Relaxed point defects in ZrP2Se6 (R3)

Each is one defect in a periodic cell, named by the atoms that it adds and removes. Nearby atoms may have rearranged, and its site needn't be the most stable one. Unless it was free, the lattice is the bulk crystal's, which may come from another functional.

One Zr vacancy (P12Se36Zr5, charge +2), loosely relaxed in r2SCAN+rVV10:
53
Lattice="-3.242 -9.3588 6.7122 -9.726 1.8718 6.7122 -9.726 -1.8718 -6.7122" pbc="T T T"
Se -10.493 -1.687 -5.256
Se -7.951 -1.843 -5.054
Se -11.054 -3.931 -4.522
Se -11.627 -6.216 -1.821
Se -8.903 -3.838 -1.707
Se -11.867 -1.63 -1.741
Se -4.98 -1.437 -1.679
P -16.414 -1.526 -1.241
P -12.945 -7.819 -1.084
P -9.772 -1.908 -1.099
P -3.05 -1.749 -0.725
Zr -9.703 -5.718 0.071
Zr -6.516 0.005 0.06
P -16.53 -1.778 0.971
P -13.022 -7.877 1.12
P -9.83 -1.915 1.106
P -3.43 -1.948 1.434
Se -14.089 -5.943 1.534
Se -17.273 -7.262 1.625
Se -17.283 -3.721 1.574
Se -10.906 -7.496 1.685
Se -7.578 -5.692 1.691
Se -10.729 -3.836 1.692
Se -4.264 -3.903 1.821
Se -7.75 -1.677 1.771
Se -14.542 -1.328 1.783
Se -11.051 -0.202 1.755
Se -4.572 -0.168 1.973
Se -8.43 -3.941 4.837
Se -5.986 -1.644 4.847
Se -8.739 1.118 4.828
Se -18.249 -9.32 4.894
Se -5.287 -5.6 4.931
Se -18.186 -5.373 4.916
Se -11.771 -5.349 4.87
Se -14.884 -3.835 4.858
Se -11.754 -9.57 4.98
Se -8.831 -7.584 4.963
Se -15.232 -7.484 4.958
Se -11.73 -1.609 5.219
P -9.676 -5.622 5.488
P -16.095 -5.542 5.535
Se -5.184 -9.066 6.016
Zr -12.871 -3.683 6.636
Zr -6.404 -3.714 6.603
Zr -16.252 -9.254 6.684
P -9.64 -5.57 7.687
P -16.086 -5.519 7.745
Se -13.983 -5.43 8.348
Se -10.82 -3.853 8.34
Se -17.019 -7.381 8.433
Se -10.601 -7.425 8.369
Se -11.632 -5.747 11.394

One Zr vacancy (P12Se36Zr5, charge -2), loosely relaxed in r2SCAN+rVV10:
53
Lattice="-3.242 -9.3588 6.7122 -9.726 1.8718 6.7122 -9.726 -1.8718 -6.7122" pbc="T T T"
Se -10.793 -3.537 -4.999
Se -11.643 -5.701 -1.913
Se -11.822 -1.644 -1.785
Se -8.804 -3.735 -1.729
Se -5.371 -1.82 -1.647
P -12.929 -7.335 -1.25
P -9.744 -1.834 -1.126
P -16.401 -1.723 -1.001
Zr -9.69 -5.584 -0.032
Zr -6.431 -0.064 0.01
Zr -16.259 -5.538 0.055
Zr -12.993 -0.032 0.056
Se -13.621 -9.633 0.747
P -12.938 -7.455 0.917
P -3.057 -1.851 1.093
P -9.739 -1.845 1.088
P -16.233 -1.738 1.231
Se -17.361 -7.382 1.714
Se -10.888 -7.292 1.672
Se -7.659 -5.76 1.717
Se -10.643 -3.761 1.694
Se -4.12 -3.74 1.666
Se -14.048 -1.84 1.668
Se -4.42 -0.19 1.728
Se -14.238 -5.97 1.835
Se -17.102 -3.734 1.788
Se -7.659 -1.732 1.753
Se -10.896 -0.13 1.77
Se -17.242 -0.097 2.025
Se -5.291 -5.175 4.877
Se -18.253 -9.488 5.033
Se -11.793 -9.465 4.994
Se -15.299 -7.55 5.021
Se -8.798 -7.546 4.985
Se -11.812 -5.466 4.981
Se -18.267 -5.423 4.956
Se -14.98 -3.916 4.974
Se -8.55 -3.907 5.013
Se -12.09 -1.949 4.993
Se -5.788 -1.805 5.046
Se -8.708 0.522 5.194
Se -21.978 -7.789 5.475
P -9.732 -5.665 5.618
P -16.179 -5.635 5.61
P -12.922 0.052 5.563
Zr -12.949 -3.727 6.746
P -9.738 -5.688 7.833
P -16.213 -5.648 7.82
Se -17.213 -7.496 8.413
Se -10.642 -7.563 8.468
Se -14.124 -5.502 8.46
Se -10.922 -3.965 8.512
Se -15.11 -7.677 11.495

One Zr vacancy (P12Se36Zr5, charge -4), loosely relaxed in r2SCAN+rVV10:
53
Lattice="-3.242 -9.3588 6.7122 -9.726 1.8718 6.7122 -9.726 -1.8718 -6.7122" pbc="T T T"
Se -10.839 -3.597 -4.924
Se -11.759 -5.804 -1.696
Se -8.811 -3.772 -1.7
Se -11.801 -1.687 -1.745
Se -5.32 -1.675 -1.691
P -16.359 -1.853 -1.16
P -12.917 -7.638 -1.114
P -9.71 -1.866 -1.107
Zr -16.16 -5.578 0.01
Zr -9.778 -5.649 0.007
Zr -13.021 -0.033 -0.003
Zr -6.424 -0.03 0.034
P -13.042 -7.601 1.129
P -9.729 -1.86 1.102
P -3.085 -1.875 1.114
P -16.323 -1.734 1.085
Se -17.344 -7.359 1.714
Se -10.899 -7.306 1.737
Se -7.648 -5.755 1.706
Se -14.12 -5.724 1.678
Se -10.641 -3.755 1.731
Se -4.158 -3.76 1.668
Se -17.099 -3.733 1.703
Se -14.153 -1.709 1.661
Se -7.637 -1.732 1.746
Se -4.424 -0.195 1.75
Se -17.453 -0.102 1.744
Se -10.918 -0.136 1.727
Se -13.902 -9.375 1.829
Se -18.229 -9.546 4.95
Se -8.606 0.254 4.878
Se -11.764 -9.486 5.018
Se -15.307 -7.525 4.966
Se -8.809 -7.522 4.999
Se -18.301 -5.438 4.96
Se -11.805 -5.435 4.976
Se -5.296 -5.383 4.969
Se -15 -3.902 4.96
Se -8.538 -3.873 4.981
Se -12.132 -1.906 4.968
Se -5.602 -1.889 5.004
P -16.203 -5.626 5.584
P -9.711 -5.609 5.601
P -12.882 0.116 5.582
Zr -12.96 -3.696 6.729
P -16.202 -5.625 7.796
P -9.712 -5.609 7.814
Se -17.152 -7.498 8.414
Se -14.114 -5.484 8.433
Se -10.894 -3.863 8.435
Se -10.622 -7.493 8.453
Se -14.947 -7.638 11.641
Se -12.112 -5.731 11.692

One Zr vacancy (P12Se36Zr5, charge +1, atomic moments summing to 0.6 μB), loosely relaxed in r2SCAN+rVV10:
53
Lattice="-3.242 -9.3588 6.7122 -9.726 1.8718 6.7122 -9.726 -1.8718 -6.7122" pbc="T T T"
Se -9.939 -2.006 -5.993
Se -10.982 -3.783 -4.821
Se -7.719 -1.891 -4.75
Se -11.587 -6.344 -1.76
Se -8.962 -3.907 -1.691
Se -11.902 -1.7 -1.728
Se -5.313 -1.665 -1.721
P -9.818 -1.962 -1.1
P -3.215 -1.74 -1.058
P -16.337 -1.503 -1.136
P -13.08 -7.719 -0.876
Zr -16.203 -5.504 -0.041
Zr -6.558 -0.006 -0.014
Zr -9.7 -5.733 0.176
P -9.788 -1.93 1.109
P -3.377 -1.825 1.148
P -16.359 -1.73 1.097
P -13.161 -7.722 1.342
Se -14.116 -5.686 1.546
Se -17.282 -3.633 1.621
Se -17.304 -7.251 1.67
Se -7.703 -1.717 1.74
Se -14.252 -1.603 1.707
Se -10.996 -7.4 1.802
Se -7.563 -5.714 1.761
Se -10.707 -3.825 1.754
Se -4.136 -3.753 1.815
Se -10.95 -0.188 1.774
Se -4.515 -0.079 1.776
Se -8.884 -7.573 4.925
Se -21.411 -7.424 4.934
Se -11.799 -5.354 4.924
Se -8.483 -3.914 4.879
Se -14.94 -3.839 4.947
Se -5.976 -1.612 4.872
Se -8.677 1.128 4.895
Se -11.856 -9.589 4.972
Se -18.204 -9.287 4.962
Se -15.208 -7.477 5.001
Se -5.35 -5.482 5.007
Se -18.204 -5.437 5.043
Se -11.98 -1.74 5.034
Se -5.392 -9.249 5.315
P -9.7 -5.624 5.518
P -16.099 -5.57 5.623
Zr -16.182 -9.29 6.741
Zr -12.9 -3.667 6.681
P -9.659 -5.582 7.723
P -16.078 -5.561 7.836
Se -10.615 -7.444 8.389
Se -10.822 -3.84 8.352
Se -16.99 -7.438 8.513
Se -13.985 -5.398 8.45

One Zr vacancy (P12Se36Zr5, charge -1, atomic moments summing to 0.6 μB), loosely relaxed in r2SCAN+rVV10:
53
Lattice="-3.242 -9.3588 6.7122 -9.726 1.8718 6.7122 -9.726 -1.8718 -6.7122" pbc="T T T"
Se -10.779 -3.526 -5.041
Se -11.643 -5.719 -1.901
Se -11.828 -1.65 -1.779
Se -8.818 -3.745 -1.739
Se -5.345 -1.751 -1.722
P -12.95 -7.352 -1.256
P -9.745 -1.847 -1.126
P -16.392 -1.728 -0.986
Zr -9.689 -5.583 -0.025
Zr -6.443 -0.054 0.004
Zr -16.264 -5.551 0.058
Zr -12.99 -0.03 0.056
Se -13.524 -9.67 0.837
P -12.926 -7.443 0.913
P -9.738 -1.86 1.085
P -3.066 -1.834 1.069
P -16.24 -1.783 1.236
Se -17.359 -7.378 1.724
Se -10.88 -7.295 1.676
Se -7.66 -5.748 1.73
Se -10.642 -3.766 1.705
Se -4.083 -3.725 1.669
Se -14.077 -1.795 1.72
Se -7.653 -1.727 1.744
Se -4.402 -0.167 1.693
Se -14.232 -5.963 1.838
Se -17.123 -3.746 1.801
Se -10.901 -0.141 1.756
Se -17.24 -0.097 2.031
Se -5.316 -5.19 4.874
Se -11.794 -9.474 4.984
Se -15.301 -7.554 5.032
Se -8.812 -7.541 4.98
Se -11.812 -5.452 4.976
Se -18.27 -5.427 4.967
Se -14.989 -3.918 4.981
Se -8.547 -3.898 5.013
Se -12.076 -1.947 4.966
Se -5.802 -1.802 5.05
Se -18.279 -9.466 5.069
Se -8.71 0.512 5.164
P -12.923 0.025 5.54
P -9.731 -5.653 5.617
P -16.185 -5.638 5.621
Zr -12.946 -3.723 6.735
P -9.734 -5.679 7.83
P -16.204 -5.623 7.834
Se -10.627 -7.568 8.463
Se -17.16 -7.495 8.464
Se -14.113 -5.469 8.47
Se -10.929 -3.967 8.514
Se -15.13 -7.654 11.455
Se -12.348 -6.02 12.169

One Zr vacancy (P12Se36Zr5, charge -3, atomic moments summing to 0.6 μB), relaxed in r2SCAN+rVV10:
53
Lattice="-3.242 -9.3588 6.7122 -9.726 1.8718 6.7122 -9.726 -1.8718 -6.7122" pbc="T T T"
Se -10.869 -3.657 -4.847
Se -11.766 -5.733 -1.721
Se -8.807 -3.742 -1.706
Se -11.812 -1.653 -1.742
Se -5.302 -1.664 -1.663
P -12.898 -7.589 -1.208
P -16.347 -1.836 -1.108
P -9.721 -1.845 -1.1
Zr -16.18 -5.61 -0.003
Zr -9.759 -5.618 -0.019
Zr -13.005 -0.011 0.022
Zr -6.433 -0.014 0.051
P -12.986 -7.657 1.022
P -9.751 -1.858 1.111
P -3.102 -1.891 1.15
P -16.305 -1.77 1.106
Se -13.757 -9.552 1.597
Se -17.347 -7.345 1.721
Se -10.879 -7.328 1.676
Se -14.153 -5.875 1.686
Se -7.665 -5.741 1.709
Se -17.093 -3.756 1.714
Se -10.659 -3.759 1.725
Se -4.199 -3.77 1.66
Se -14.172 -1.676 1.73
Se -17.44 -0.064 1.712
Se -7.669 -1.695 1.776
Se -4.435 -0.195 1.763
Se -10.937 -0.138 1.761
Se -18.299 -5.416 4.944
Se -5.301 -5.359 4.933
Se -18.247 -9.523 4.995
Se -11.762 -9.479 5.02
Se -15.321 -7.531 4.988
Se -8.811 -7.53 5
Se -11.81 -5.444 4.972
Se -14.988 -3.912 4.951
Se -8.537 -3.89 4.98
Se -12.119 -1.912 4.996
Se -5.643 -1.872 5.004
Se -8.663 0.276 5.044
P -16.211 -5.616 5.585
P -9.721 -5.622 5.601
P -12.865 0.106 5.618
Zr -12.959 -3.713 6.736
P -16.211 -5.606 7.798
P -9.718 -5.613 7.812
Se -17.14 -7.485 8.433
Se -14.128 -5.478 8.443
Se -10.868 -3.848 8.412
Se -10.637 -7.487 8.465
Se -12.053 -5.649 11.542
Se -14.91 -7.651 11.691

One P vacancy (P11Se36Zr6, charge +1), loosely relaxed in r2SCAN+rVV10:
53
Lattice="-3.242 -9.3588 6.7122 -9.726 1.8718 6.7122 -9.726 -1.8718 -6.7122" pbc="T T T"
Se -10.937 -3.537 -4.925
Se -11.717 -5.755 -1.746
Se -11.844 -1.801 -1.693
Se -5.367 -1.621 -1.742
Se -8.77 -3.726 -1.606
P -12.975 -7.429 -1.105
P -9.741 -1.854 -1.051
P -16.34 -1.832 -1.112
Zr -9.668 -5.682 0.008
Zr -16.237 -5.546 0.007
Zr -13.03 -11.161 0.079
P -13.008 -7.392 1.109
P -16.254 -1.793 1.103
P -3.296 -1.845 1.124
Se -9.904 -1.744 1.298
Se -17.363 -7.293 1.715
Se -14.184 -5.659 1.732
Se -14.122 -1.713 1.662
Se -13.906 -9.281 1.777
Se -10.918 -7.226 1.801
Se -7.643 -5.896 1.762
Se -10.62 -3.92 1.793
Se -17.14 -3.685 1.751
Se -4.206 -3.733 1.753
Se -7.601 -1.599 1.839
Se -17.407 -0.058 1.771
Se -4.499 -0.121 1.779
Se -18.489 -9.38 4.875
Se -18.245 -5.468 4.941
Se -8.523 -3.85 4.948
Se -11.862 -9.452 5.036
Se -5.325 -9.435 5.021
Se -15.242 -7.579 4.962
Se -8.877 -7.485 4.974
Se -11.83 -5.352 4.969
Se -5.33 -5.324 4.953
Se -14.984 -3.915 4.974
Se -12.117 -1.836 4.973
Se -5.643 -1.813 4.964
Se -8.701 0.225 4.999
P -16.154 -5.656 5.59
P -9.74 -5.559 5.591
P -13.011 0.064 5.621
Zr -16.467 -9.393 6.452
Zr -9.76 -9.3 6.739
Zr -12.962 -3.689 6.747
P -16.133 -5.707 7.8
P -9.735 -5.547 7.8
Se -16.939 -7.67 8.419
Se -10.655 -7.431 8.446
Se -14.053 -5.477 8.445
Se -10.896 -3.807 8.453
Se -12.12 -5.616 11.73

One P vacancy (P11Se36Zr6, charge +3), loosely relaxed in r2SCAN+rVV10:
53
Lattice="-3.242 -9.3588 6.7122 -9.726 1.8718 6.7122 -9.726 -1.8718 -6.7122" pbc="T T T"
Se -10.949 -3.431 -4.906
Se -11.884 -5.618 -1.863
Se -8.766 -3.682 -1.707
Se -5.401 -1.6 -1.69
Se -11.908 -1.888 -1.603
P -13.032 -7.374 -1.164
P -16.351 -1.813 -1.07
P -3.303 -1.736 -1.056
P -9.825 -1.901 -0.917
Zr -9.625 -5.852 -0.56
Zr -13.22 -0.067 -0.17
Zr -16.267 -5.518 0.045
Zr -13.036 -11.104 0.055
P -13.032 -7.265 1.054
P -16.287 -1.769 1.145
P -3.31 -1.766 1.153
Se -7.586 -5.698 1.436
Se -9.966 -1.909 1.391
Se -10.802 -7.172 1.629
Se -14.112 -5.519 1.731
Se -4.219 -3.674 1.745
Se -13.774 -9.166 1.815
Se -10.145 -4.726 1.807
Se -17.18 -3.663 1.783
Se -14.169 -1.666 1.772
Se -4.55 -0.075 1.82
Se -17.443 -0.022 1.79
Se -7.692 -1.671 1.917
Se -18.062 -5.778 4.787
Se -18.456 -9.377 4.932
Se -5.366 -9.349 5.048
Se -8.949 -7.505 4.977
Se -11.851 -5.29 4.966
Se -5.402 -5.314 4.957
Se -14.967 -3.946 4.964
Se -8.545 -3.845 4.981
Se -12.118 -1.759 4.999
Se -5.687 -1.804 4.988
Se -8.705 0.274 5.014
Se -11.924 -9.519 5.136
Se -15.042 -7.681 5.091
P -16.001 -5.763 5.586
P -9.763 -5.565 5.611
Zr -12.95 -3.613 6.745
Zr -9.819 -9.306 6.784
P -16.12 -5.743 7.806
P -9.763 -5.557 7.823
Se -7.64 -5.485 8.392
Se -17.023 -7.614 8.471
Se -10.753 -7.405 8.478
Se -14.086 -5.41 8.501
Se -10.882 -3.778 8.457
Se -12.084 -5.524 11.721

One P vacancy (P11Se36Zr6, charge -1), relaxed in r2SCAN+rVV10:
53
Lattice="-3.242 -9.3588 6.7122 -9.726 1.8718 6.7122 -9.726 -1.8718 -6.7122" pbc="T T T"
Se -10.942 -3.523 -4.996
Se -12.037 -1.466 -2.205
Se -5.385 -1.743 -1.777
Se -11.672 -5.604 -1.551
Se -9.153 -3.456 -1.549
P -16.327 -1.931 -1.121
P -10.128 -1.473 -1.105
P -12.857 -7.379 -1.032
Zr -6.749 -0.228 0.042
Zr -16.192 -5.671 0.157
Zr -9.59 -5.365 0.246
Se -10.769 -0.63 0.881
P -16.254 -1.885 1.088
P -3.307 -1.896 1.095
P -12.863 -7.42 1.167
Se -14.123 -1.772 1.601
Se -13.82 -9.314 1.736
Se -4.626 -0.259 1.735
Se -17.434 -0.159 1.742
Se -17.388 -7.465 1.813
Se -10.784 -7.233 1.815
Se -14.092 -5.718 1.821
Se -17.149 -3.762 1.789
Se -4.081 -3.832 1.761
Se -7.57 -2.083 1.774
Se -7.515 -5.82 1.857
Se -9.585 -3.388 1.946
Se -15.476 -7.461 4.844
Se -18.481 -9.53 4.889
Se -11.853 -9.395 4.851
Se -11.737 -5.389 4.92
Se -5.357 -9.47 5.008
Se -14.954 -3.853 4.996
Se -12.065 -1.873 4.953
Se -8.704 0.116 4.999
Se -8.871 -7.708 5.073
Se -5.233 -5.361 5.053
Se -18.316 -5.137 5.054
Se -8.42 -4.056 5.087
Se -5.668 -1.976 5.053
P -9.689 -5.758 5.639
P -16.228 -5.543 5.594
P -13.028 0.001 5.593
Zr -16.329 -9.4 6.498
Zr -3.272 -9.313 6.712
Zr -12.901 -3.761 6.704
P -9.747 -5.755 7.842
P -16.135 -5.683 7.795
Se -17.014 -7.607 8.375
Se -14.016 -5.562 8.366
Se -10.736 -7.627 8.454
Se -10.889 -3.985 8.465
Se -12.009 -5.571 11.763

One P vacancy (P11Se36Zr6, charge -3), loosely relaxed in r2SCAN+rVV10:
53
Lattice="-3.242 -9.3588 6.7122 -9.726 1.8718 6.7122 -9.726 -1.8718 -6.7122" pbc="T T T"
Se -11.858 -1.459 -2.054
Se -5.339 -1.706 -1.754
Se -11.748 -5.696 -1.635
Se -9.083 -3.516 -1.248
P -16.193 -1.91 -1.173
P -12.915 -7.457 -1.122
P -9.996 -1.496 -0.86
Zr -16.179 -5.668 0.018
Zr -6.582 -0.158 0.221
Zr -9.871 -5.394 0.437
P -16.171 -1.89 1.039
P -3.191 -1.81 1.045
P -12.903 -7.587 1.081
Se -10.748 -0.724 1.112
Se -13.937 -9.438 1.612
Se -14.052 -1.783 1.595
Se -1.073 -1.785 1.623
Se -4.161 0.039 1.583
Se -10.839 -7.7 1.668
Se -14.123 -5.851 1.725
Se -17.061 -3.774 1.721
Se -4.112 -3.698 1.706
Se -17.366 -0.168 1.674
Se -17.378 -7.327 1.776
Se -7.498 -1.734 1.777
Se -7.64 -5.726 1.931
Se -10.856 -3.917 2.044
Se -18.322 -9.497 4.919
Se -12.068 -1.925 4.911
Se -8.562 0.126 4.91
Se -11.761 -9.41 5.046
Se -8.803 -7.569 5.044
Se -15.418 -7.4 4.951
Se -11.811 -5.468 5.048
Se -5.292 -5.43 4.954
Se -18.375 -5.162 5.036
Se -8.514 -3.933 5.023
Se -15.011 -3.824 5.005
Se -5.551 -1.95 4.979
P -12.982 -0.025 5.544
P -9.693 -5.7 5.629
P -16.323 -5.491 5.607
Zr -16.202 -9.358 6.588
Zr -9.696 1.847 6.635
Zr -12.949 -3.722 6.711
P -9.753 -5.658 7.839
P -16.251 -5.552 7.823
Se -17.076 -7.52 8.387
Se -14.133 -5.442 8.412
Se -10.903 -3.878 8.438
Se -10.667 -7.522 8.548
Se -14.947 -7.716 11.571
Se -12.066 -5.643 11.631

One P vacancy (P11Se36Zr6, charge -5), loosely relaxed in r2SCAN+rVV10:
53
Lattice="-3.242 -9.3588 6.7122 -9.726 1.8718 6.7122 -9.726 -1.8718 -6.7122" pbc="T T T"
Se -11.77 -5.778 -1.797
Se -5.364 -1.691 -1.771
Se -8.93 -3.728 -1.633
Se -11.789 -1.608 -1.626
P -12.954 -7.487 -1.174
P -16.156 -1.804 -1.113
P -9.766 -1.857 -0.476
Zr -16.169 -5.612 -0.004
Zr -9.781 -5.426 0.133
Zr -12.782 0.007 0.148
Zr -6.622 -0.148 0.16
P -12.886 -7.576 1.039
P -3.231 -1.812 1.042
P -16.161 -1.876 1.101
Se -10.8 -7.681 1.541
Se -13.926 -9.413 1.635
Se -10.82 -3.857 1.64
Se -4.186 0.029 1.603
Se -17.361 -7.314 1.725
Se -14.093 -5.824 1.677
Se -7.603 -5.604 1.734
Se -17.081 -3.776 1.725
Se -4.164 -3.719 1.665
Se -7.512 -1.762 1.713
Se -1.119 -1.786 1.654
Se -17.428 -0.186 1.724
Se -10.928 -0.037 1.697
Se -14.101 -1.738 1.794
Se -18.329 -5.445 4.924
Se -5.339 -5.433 4.942
Se -12.09 -1.936 4.939
Se -8.538 0.142 4.948
Se -15.285 -7.491 4.983
Se -8.745 -7.513 5.026
Se -11.782 -5.441 4.981
Se -15.029 -3.89 4.975
Se -8.516 -3.878 5.007
Se -5.533 -1.872 5.019
Se -11.77 -9.556 5.112
Se -18.32 -9.397 5.054
P -13.009 -0.027 5.543
P -9.672 -5.668 5.596
P -16.283 -5.628 5.557
Zr -12.998 -3.76 6.7
Zr -9.719 1.823 6.663
P -16.328 -5.556 7.781
P -9.745 -5.639 7.81
Se -17.372 -7.346 8.383
Se -14.185 -5.468 8.372
Se -10.911 -3.869 8.408
Se -10.671 -7.483 8.517
Se -14.977 -7.704 11.616
Se -12.133 -5.695 11.606

One P vacancy (P11Se36Zr6, charge -2, atomic moments summing to 0.7 μB), relaxed in r2SCAN+rVV10:
53
Lattice="-3.242 -9.3588 6.7122 -9.726 1.8718 6.7122 -9.726 -1.8718 -6.7122" pbc="T T T"
Se -10.873 -3.584 -5.034
Se -11.963 -1.464 -2.16
Se -5.378 -1.738 -1.742
Se -11.705 -5.641 -1.581
Se -9.146 -3.494 -1.441
P -16.289 -1.922 -1.156
P -12.88 -7.409 -1.065
P -10.076 -1.486 -1.012
Zr -16.186 -5.667 0.103
Zr -6.701 -0.247 0.193
Zr -9.69 -5.401 0.327
Se -10.794 -0.674 0.965
P -12.883 -7.487 1.136
P -16.222 -1.883 1.056
P -3.257 -1.841 1.083
Se -14.097 -1.768 1.585
Se -13.865 -9.364 1.702
Se -4.101 -3.764 1.734
Se -7.643 -1.915 1.749
Se -17.406 -0.161 1.711
Se -4.372 -0.076 1.665
Se -17.39 -7.406 1.799
Se -10.821 -7.417 1.797
Se -14.092 -5.76 1.779
Se -17.12 -3.758 1.755
Se -7.56 -5.798 1.882
Se -10.007 -3.625 2.04
Se -18.437 -9.516 4.881
Se -15.441 -7.437 4.87
Se -12.062 -1.88 4.941
Se -11.799 -9.407 4.96
Se -11.755 -5.393 4.95
Se -5.256 -5.391 5.018
Se -18.326 -5.143 5.036
Se -14.963 -3.84 4.99
Se -5.646 -1.968 5
Se -8.665 0.121 4.961
Se -8.853 -7.676 5.074
Se -8.436 -4.032 5.065
P -9.686 -5.757 5.629
P -16.252 -5.522 5.587
P -13.018 -0.003 5.582
Zr -16.293 -9.379 6.503
Zr -3.256 -9.338 6.685
Zr -12.914 -3.733 6.706
P -9.756 -5.725 7.837
P -16.162 -5.637 7.794
Se -17.025 -7.577 8.368
Se -14.045 -5.524 8.37
Se -10.888 -3.941 8.45
Se -10.731 -7.572 8.514
Se -15.033 -7.641 11.66
Se -12.03 -5.598 11.716

One P vacancy (P11Se36Zr6, charge -4, atomic moments summing to 0.6 μB), loosely relaxed in r2SCAN+rVV10:
53
Lattice="-3.242 -9.3588 6.7122 -9.726 1.8718 6.7122 -9.726 -1.8718 -6.7122" pbc="T T T"
Se -5.353 -1.714 -1.758
Se -11.8 -1.525 -1.84
Se -11.752 -5.725 -1.698
Se -8.973 -3.628 -1.43
P -16.181 -1.865 -1.156
P -12.925 -7.466 -1.138
P -9.882 -1.607 -0.638
Zr -16.173 -5.647 0.009
Zr -6.597 -0.155 0.195
Zr -9.827 -5.382 0.316
P -3.208 -1.823 1.041
P -12.889 -7.585 1.068
P -16.168 -1.888 1.058
Se -10.818 -0.398 1.332
Se -13.927 -9.432 1.626
Se -10.816 -7.688 1.614
Se -1.093 -1.788 1.632
Se -4.175 0.017 1.602
Se -14.111 -5.844 1.705
Se -17.07 -3.778 1.721
Se -4.133 -3.717 1.684
Se -14.076 -1.756 1.674
Se -7.533 -1.743 1.733
Se -17.404 -0.185 1.69
Se -17.37 -7.319 1.76
Se -7.613 -5.66 1.855
Se -10.851 -3.891 1.891
Se -12.08 -1.94 4.917
Se -8.56 0.126 4.925
Se -18.33 -9.46 4.967
Se -8.766 -7.543 5.042
Se -15.36 -7.425 4.956
Se -11.797 -5.472 5.023
Se -5.305 -5.431 4.951
Se -18.365 -5.288 4.99
Se -8.516 -3.909 5.017
Se -15.03 -3.842 4.997
Se -5.554 -1.921 4.986
Se -11.775 -9.448 5.085
P -12.996 -0.038 5.538
P -9.679 -5.688 5.616
P -16.315 -5.545 5.585
Zr -9.712 1.835 6.64
Zr -16.126 -9.343 6.694
Zr -12.972 -3.752 6.699
P -9.747 -5.651 7.827
P -16.292 -5.551 7.806
Se -17.227 -7.428 8.392
Se -14.158 -5.474 8.382
Se -10.907 -3.876 8.421
Se -10.664 -7.509 8.533
Se -14.962 -7.727 11.571
Se -12.093 -5.664 11.622

One Se vacancy (P12Se35Zr6, charge +2), loosely relaxed in r2SCAN+rVV10:
53
Lattice="-3.242 -9.3588 6.7122 -9.726 1.8718 6.7122 -9.726 -1.8718 -6.7122" pbc="T T T"
Se -5.395 -1.73 -1.793
Se -11.703 -5.687 -1.712
Se -8.839 -3.765 -1.71
Se -11.837 -1.691 -1.741
P -12.893 -7.411 -1.11
P -16.264 -1.878 -1.114
P -9.754 -1.874 -1.083
Zr -16.161 -5.634 0.04
Zr -13.009 0.001 0.016
Zr -6.566 -0.004 -0.012
Zr -9.659 -5.597 0.078
P -3.815 -1.958 0.997
P -12.895 -7.482 1.102
P -16.311 -1.884 1.097
P -9.77 -1.86 1.126
Se -13.857 -9.381 1.669
Se -17.32 -7.4 1.746
Se -17.161 -3.798 1.736
Se -17.631 -0.224 1.722
Se -10.813 -7.377 1.754
Se -14.09 -5.767 1.757
Se -7.568 -5.715 1.773
Se -10.641 -3.756 1.782
Se -7.676 -1.673 1.773
Se -14.237 -1.649 1.778
Se -10.963 -0.135 1.76
Se -4.447 -0.108 1.821
Se -4.072 -3.853 1.892
Se -11.75 -5.461 4.91
Se -8.648 0.178 4.948
Se -18.301 -9.518 4.962
Se -11.799 -9.496 4.972
Se -8.811 -7.577 4.976
Se -15.331 -7.533 4.98
Se -18.264 -5.375 4.976
Se -5.257 -5.43 4.96
Se -14.946 -3.905 4.972
Se -8.439 -3.945 4.95
Se -12.038 -1.899 5.007
Se -5.619 -1.905 4.993
Se -5.415 -9.455 5.1
P -16.186 -5.617 5.612
P -9.659 -5.646 5.583
P -13.021 -0.041 5.555
Zr -12.897 -3.862 6.657
P -16.166 -5.601 7.823
P -9.674 -5.63 7.794
Se -10.637 -7.501 8.44
Se -14.052 -5.493 8.441
Se -10.823 -3.863 8.392
Se -17.108 -7.476 8.461
Se -11.889 -5.532 11.595
Zr -12.87 -7.262 13.182

One Se vacancy (P12Se35Zr6, charge -2), loosely relaxed in r2SCAN+rVV10:
53
Lattice="-3.242 -9.3588 6.7122 -9.726 1.8718 6.7122 -9.726 -1.8718 -6.7122" pbc="T T T"
Se -10.934 -3.686 -4.66
Se -11.78 -5.984 -1.756
Se -8.841 -3.837 -1.691
Se -11.761 -1.643 -1.746
Se -15.023 -3.824 -1.643
Se -4.991 -1.386 -1.637
P -16.213 -1.886 -1.52
P -13.044 -7.691 -1.136
P -9.681 -1.892 -1.098
P -2.871 -1.566 -0.867
Zr -9.789 -5.698 0.011
P -16.253 -1.827 0.739
P -13.062 -7.62 1.08
P -9.716 -1.877 1.116
P -3.233 -1.9 1.258
Se -17.45 -0.138 1.519
Se -17.08 -3.709 1.568
Se -14.216 -1.62 1.613
Se -14.063 -9.426 1.745
Se -10.937 -7.466 1.686
Se -17.33 -7.289 1.705
Se -14.108 -5.788 1.665
Se -7.706 -5.757 1.719
Se -10.664 -3.78 1.692
Se -10.918 -0.16 1.736
Se -4.253 -3.773 1.789
Se -7.63 -1.716 1.773
Se -4.443 -0.139 1.871
Se -18.126 -9.394 4.933
Se -5.394 -5.558 4.945
Se -18.249 -5.406 4.947
Se -8.531 -3.864 4.927
Se -11.656 -9.579 4.974
Se -8.859 -7.497 5.006
Se -15.182 -7.42 4.996
Se -11.827 -5.335 4.977
Se -14.989 -3.785 4.985
Se -12.123 -1.762 5.11
Se -9.21 -0.068 5.138
P -16.145 -5.556 5.585
P -9.737 -5.562 5.605
Zr -6.437 -3.696 6.622
Zr -16.203 -9.32 6.662
Zr -12.958 -3.645 6.75
Zr -9.898 1.636 6.735
Zr -9.656 -9.332 6.784
P -16.186 -5.577 7.795
P -9.698 -5.561 7.821
Se -14.104 -5.419 8.437
Se -17.052 -7.473 8.453
Se -10.622 -7.455 8.453
Se -10.871 -3.828 8.459
Se -12.308 -5.907 11.631
